Relaxed crystal structures

Cu3Sb (Fm-3m), relaxed in r2SCAN:
{"group": "Fm-3m", "cell": {"a": 6.169}, "sites": [["Cu", "4a", 0, 0, 0], ["Cu", "8c", 0.25, 0.25, 0.25], ["Sb", "4b", 0.5, 0.5, 0.5]]}

V3Sb (Pm-3m), relaxed in r2SCAN:
{"group": "Pm-3m", "cell": {"a": 3.914}, "sites": [["Sb", "1a", 0, 0, 0], ["V", "3c", 0, 0.5, 0.5]]}

Rh3Sb (Pmmn), relaxed in r2SCAN:
{"group": "Pmmn", "origin": 1, "cell": {"a": 5.643, "b": 4.532, "c": 4.749}, "sites": [["Sb", "2a", 0, 0, 0.6859], ["Rh", "2b", 0, 0.5, 0.3075], ["Rh", "4f", 0.2463, 0, 0.1833]]}

Ag3Sb (Fm-3m), relaxed in r2SCAN:
{"group": "Fm-3m", "cell": {"a": 6.812}, "sites": [["Ag", "4a", 0, 0, 0], ["Ag", "8c", 0.25, 0.25, 0.25], ["Sb", "4b", 0.5, 0.5, 0.5]]}
